Relaxed structures from a DFT study of these cases:
- bulk polar (Pca21) HfO2; stress-free
- bulk rock-salt ZrN; stress-free
- a shorted capacitor of polar (Pca21) HfO2 (001) between N-ended ZrN(111) electrodes; 8 cation planes thick, rock-salt ZrN strained to fit the film, abrupt single-domain model

They can include metastable forms, forms that only their symmetry keeps from distorting, and reference structures, such as a clean host or a free molecule. Many lattices were held, and may come from another functional. Learned potentials proposed many of the starting structures, and made any amorphous part.

A periodic stack of film and electrode (32 Hf, 36 N, 64 O and 30 Zr atoms), relaxed in r2SCAN+rVV10 with its third lattice vector free:
162
Lattice="5.2214 0 0 0 10.0236 0 1.4887 -0.7105 36.2953" pbc="T T T"
Hf 5.099 4.706 0.046
Hf 2.455 7.611 0.051
O 3.456 0.906 0.532
O 3.308 5.797 0.527
O 0.736 6.469 0.698
O 1.374 3.677 1.204
O 3.996 8.491 1.197
O 1.354 9.001 1.166
O 4.022 3.46 1.285
Hf 2.847 -0.035 2.39
Hf 2.784 4.925 2.429
Hf 0.193 7.58 2.486
Hf 0.134 2.654 2.658
O 4.562 0.889 3.115
O 1.928 1.64 3.057
O 4.528 5.867 3.117
O 1.975 6.653 3.096
O 1.247 4.034 3.737
O 3.867 8.586 3.694
O 1.257 8.996 3.687
O 3.832 3.578 3.769
Hf 5.062 -0.091 4.98
Hf 2.435 2.616 5.032
Hf 5.031 4.976 5.04
Hf 2.453 7.66 4.979
O 3.283 0.889 5.607
O 0.641 1.695 5.554
O 3.274 5.92 5.633
O 0.67 6.706 5.591
O 1.359 4.011 6.247
O 3.983 8.581 6.225
O 1.373 9.03 6.223
O 3.965 3.571 6.255
Hf 2.796 -0.061 7.509
Hf 5.392 2.634 7.521
Hf 2.784 4.954 7.528
Hf 5.402 7.645 7.512
O 4.571 0.884 8.102
O 1.959 1.691 8.081
O 4.574 5.894 8.101
O 1.952 6.698 8.111
O 3.868 8.575 8.742
O 1.256 9.03 8.742
O 3.866 3.568 8.759
O 1.252 4.01 8.758
Hf 5.047 -0.064 10.02
Hf 2.44 2.628 10.025
Hf 5.051 4.953 10.029
Hf 2.434 7.644 10.021
O 3.256 0.866 10.578
O 0.649 1.698 10.586
O 3.258 5.882 10.588
O 0.647 6.713 10.588
O 3.97 3.557 11.27
O 1.36 4.02 11.27
O 3.964 8.575 11.257
O 1.353 9.03 11.257
Hf 2.785 -0.064 12.525
Hf 5.418 2.627 12.52
Hf 2.807 4.952 12.52
Hf 5.396 7.643 12.526
O 4.606 0.852 13.022
O 2.011 1.75 13.02
O 4.621 5.829 13.022
O 1.995 6.727 13.026
O 3.913 3.534 13.799
O 1.303 4.046 13.799
O 3.871 8.571 13.759
O 1.26 9.033 13.759
Hf 5.019 -0.011 14.984
Hf 2.445 2.638 14.989
Hf 5.055 4.941 14.989
Hf 2.408 7.593 14.984
O 3.115 0.787 15.328
O 5.779 1.884 15.325
O 3.169 5.697 15.328
O 5.725 6.793 15.33
O 3.962 8.474 16.206
O 1.351 9.132 16.209
O 3.863 3.534 16.439
O 1.253 4.047 16.437
O 4.744 0.54 17.181
O 2.135 7.042 17.182
Hf 5.369 2.431 17.341
Hf 2.756 5.15 17.344
Hf 2.871 -0.175 17.369
Hf 5.479 7.751 17.363
O 1.995 1.597 17.693
O 4.605 5.981 17.695
N 3.946 8.117 19.216
N 1.335 9.498 19.225
N 1.02 3.185 19.345
N 3.947 1.306 19.447
N 3.629 4.406 19.352
N 1.335 6.281 19.446
Zr 1.976 1.399 19.873
Zr 4.587 6.2 19.875
Zr 4.724 -0.363 20.401
Zr 2.114 7.962 20.391
Zr 4.566 2.966 20.516
Zr 1.956 4.635 20.525
N 5.61 1.281 21.798
N 2.997 6.31 21.798
N 5.602 7.999 21.815
N 3.002 9.594 21.822
N 2.88 2.959 21.885
N 5.497 4.612 21.893
Zr 3.828 7.929 23.146
Zr 1.225 -0.354 23.159
Zr 3.767 1.269 23.163
Zr 1.165 2.901 23.204
Zr 3.785 4.673 23.22
Zr 1.16 6.325 23.167
N 4.642 -0.378 24.466
N 2.017 1.294 24.488
N 4.611 2.951 24.498
N 1.995 4.636 24.499
N 4.628 6.309 24.487
N 2.037 7.969 24.463
Zr 2.837 -0.359 25.779
Zr 5.472 1.293 25.802
Zr 2.844 2.939 25.802
Zr 5.441 4.663 25.801
Zr 2.861 6.321 25.804
Zr 5.46 7.957 25.782
N 6.312 -0.373 27.174
N 3.697 1.305 27.19
N 6.308 2.958 27.19
N 3.689 4.64 27.189
N 6.304 6.317 27.192
N 3.706 7.967 27.18
Zr 4.574 -0.413 28.564
Zr 1.97 1.314 28.62
Zr 4.616 2.952 28.617
Zr 1.966 4.6 28.595
Zr 4.577 6.33 28.628
Zr 2 7.962 28.599
N 2.739 -0.313 29.648
N 5.345 1.22 29.658
N 2.834 2.969 29.669
N 5.341 4.701 29.66
N 2.727 6.246 29.656
N 5.443 7.99 29.667
Zr 6.408 -0.432 31.443
Zr 3.825 1.336 31.468
Zr 3.801 4.564 31.483
Zr 6.413 6.35 31.472
N 4.574 -0.344 32.329
N 1.962 1.261 32.272
N 4.588 2.95 32.346
N 1.923 4.625 32.257
N 4.538 6.3 32.268
N 1.957 7.988 32.314
Zr 3.865 7.971 33.23
Zr 6.534 2.919 33.252
O 2.62 3.296 34.94
O 5.34 2.861 35.011
O 2.631 7.66 34.96
O 5.14 7.878 34.95
O 2.421 0.57 35.73
Hf 6.584 8.921 36.014
Hf 3.928 1.89 36.07
